Relaxed structures: Im-3m Ta(100) on Pmn21 AgCd2GaS4(100)

4 cells of Ta(100) on 1 of AgCd2GaS4(100), with [010] along [001]; the film is strained by +4.8% and +0.3% in the plane and −3.3% along its normal. The learned potential PET-MAD placed the film on the substrate, for up to three pairs of terminations. DFT then relaxed up to 6 Å on each side of the interface, with the rest of the substrate held and the rest of the film rigid, and the same atoms of each slab alone.

The interface (Ag6Cd12Ga6S24Ta28), relaxed in r2SCAN+rVV10:
76
Lattice="6.6091 0 0 0 6.9023 0 0 0 48" pbc="T T F"
S 2.26 1.436 7.426
S 5.91 5.937 7.522
Ag 3.529 6.31 8.135
Ga 0.283 0.88 8.153
Cd 3.299 2.227 9.579
S 5.863 2.232 9.605
Cd 0.031 4.655 9.555
S 2.572 4.667 9.809
S 2.583 0.946 11.675
S 5.599 5.622 11.678
Ga 3.32 5.684 11.702
Ag 0.047 1.029 11.767
S 2.567 4.667 13.593
Cd 3.335 2.244 13.709
Cd 0.03 4.659 13.754
S 5.872 2.236 13.869
Ga 0.011 1.214 15.765
S 2.287 1.226 15.765
Ag 3.312 5.79 15.765
S 5.847 5.974 15.765
S 5.872 2.236 17.661
Cd 3.335 2.244 17.821
Cd 0.03 4.659 17.776
S 2.567 4.667 17.936
S 2.542 0.928 19.832
Ag 0.008 1.112 19.832
Ga 3.316 5.688 19.832
S 5.591 5.676 19.832
S 2.567 4.667 21.729
Cd 3.335 2.244 21.844
Cd 0.03 4.659 21.889
S 5.872 2.236 22.004
Ga 0.011 1.214 23.9
S 2.287 1.226 23.9
Ag 3.312 5.79 23.9
S 5.847 5.974 23.9
S 5.774 2.296 25.7
Cd 0.054 4.696 25.926
Cd 3.196 2.318 25.97
S 2.563 4.758 26.083
S 2.661 1.054 28.132
Ag 6.189 1.638 28.059
S 5.569 5.163 28.17
Ga 3.129 5.5 28.235
Cd 4.277 3.109 29.377
Cd 0.83 6.587 29.432
S 0.966 3.22 30.281
S 4.305 6.694 30.506
Ta 2.586 1.495 31.102
Ta 2.616 4.926 31.08
Ta 5.949 1.518 31.202
Ta 5.93 4.904 31.174
Ta 1.001 6.651 32.65
Ta 4.277 3.221 32.663
Ta 1 3.219 32.824
Ta 4.279 6.663 32.939
Ta 2.632 1.503 34.347
Ta 5.957 1.515 34.327
Ta 2.632 4.923 34.329
Ta 5.956 4.912 34.341
Ta 0.994 3.213 35.938
Ta 4.298 3.213 35.938
Ta 0.994 6.664 35.938
Ta 4.298 6.664 35.938
Ta 2.647 1.487 37.553
Ta 5.951 1.487 37.553
Ta 2.647 4.938 37.553
Ta 5.951 4.938 37.553
Ta 0.991 3.21 39.193
Ta 4.295 3.21 39.193
Ta 0.991 6.661 39.193
Ta 4.295 6.661 39.193
Ta 2.641 1.485 40.567
Ta 5.946 1.485 40.567
Ta 2.641 4.936 40.567
Ta 5.946 4.936 40.567

The strained slab of Im-3m Ta(100) alone (Ta28), relaxed in r2SCAN+rVV10:
28
Lattice="6.6091 0 0 0 6.9023 0 0 0 22.4" pbc="T T F"
Ta 2.607 1.46 6.555
Ta 5.912 1.458 6.555
Ta 2.607 4.913 6.555
Ta 5.911 4.915 6.555
Ta 0.955 3.187 7.92
Ta 4.26 3.187 7.919
Ta 0.956 6.638 7.922
Ta 4.26 6.638 7.921
Ta 2.609 1.461 9.554
Ta 5.914 1.461 9.554
Ta 2.609 4.912 9.554
Ta 5.914 4.912 9.554
Ta 0.958 3.186 11.2
Ta 4.263 3.186 11.2
Ta 0.958 6.638 11.2
Ta 4.263 6.638 11.2
Ta 2.611 1.461 12.815
Ta 5.916 1.461 12.815
Ta 2.611 4.912 12.815
Ta 5.916 4.912 12.815
Ta 0.955 3.184 14.455
Ta 4.26 3.184 14.455
Ta 0.955 6.635 14.455
Ta 4.26 6.635 14.455
Ta 2.606 1.459 15.829
Ta 5.91 1.459 15.829
Ta 2.606 4.91 15.829
Ta 5.91 4.91 15.829

The interface (Ag6Cd12Ga6S24Ta28), relaxed in r2SCAN+rVV10:
76
Lattice="6.6091 0 0 0 6.9023 0 0 0 48" pbc="T T F"
S 2.684 4.896 7.203
S 5.941 2.275 7.762
Cd 3.536 2.828 8.132
Cd 0.461 4.504 8.058
Ag 3.234 5.634 9.548
Ga 0.045 1.249 9.644
S 2.342 1.209 9.64
S 5.837 6.006 9.655
S 5.892 2.262 11.559
Cd 3.35 2.215 11.72
Cd 0.034 4.694 11.662
S 2.581 4.654 11.818
S 2.542 0.928 13.72
Ag 0.008 1.112 13.72
Ga 3.316 5.688 13.72
S 5.591 5.676 13.72
S 2.567 4.667 15.616
Cd 3.335 2.244 15.731
Cd 0.03 4.659 15.776
S 5.872 2.236 15.891
Ga 0.011 1.214 17.787
S 2.287 1.226 17.787
Ag 3.312 5.79 17.787
S 5.847 5.974 17.787
S 5.872 2.236 19.683
Cd 3.335 2.244 19.843
Cd 0.03 4.659 19.799
S 2.567 4.667 19.959
S 2.542 0.928 21.855
Ag 0.008 1.112 21.855
Ga 3.316 5.688 21.855
S 5.591 5.676 21.855
S 2.567 4.667 23.751
Cd 3.335 2.244 23.866
Cd 0.03 4.659 23.911
S 5.872 2.236 24.026
S 5.691 6.021 25.808
S 2.278 1.145 25.915
Ga 0.004 1.218 25.918
Ag 3.118 5.604 26.18
Cd 0.267 4.67 27.511
S 5.809 2.334 27.711
Cd 3.146 1.61 28.291
S 2.601 4.387 28.468
S 5.929 6.117 29.458
Ag 0.831 2.586 29.742
Ga 3.67 6.238 29.819
S 4.336 2.75 30.664
Ta 5.926 0.876 31.402
Ta 2.485 4.364 31.371
Ta 5.871 4.573 31.408
Ta 2.605 1.078 31.48
Ta 0.937 2.724 32.936
Ta 0.951 6.171 32.946
Ta 4.199 6.168 32.924
Ta 4.237 2.726 33.146
Ta 2.559 0.998 34.6
Ta 5.907 0.969 34.586
Ta 2.54 4.44 34.586
Ta 5.9 4.468 34.566
Ta 0.917 2.723 36.198
Ta 4.222 2.723 36.198
Ta 0.917 6.174 36.198
Ta 4.222 6.174 36.198
Ta 2.57 0.997 37.813
Ta 5.875 0.997 37.813
Ta 2.57 4.448 37.813
Ta 5.875 4.448 37.813
Ta 0.914 2.72 39.453
Ta 4.219 2.72 39.453
Ta 0.914 6.171 39.453
Ta 4.219 6.171 39.453
Ta 2.565 0.995 40.828
Ta 5.869 0.995 40.828
Ta 2.565 4.446 40.828
Ta 5.869 4.446 40.828
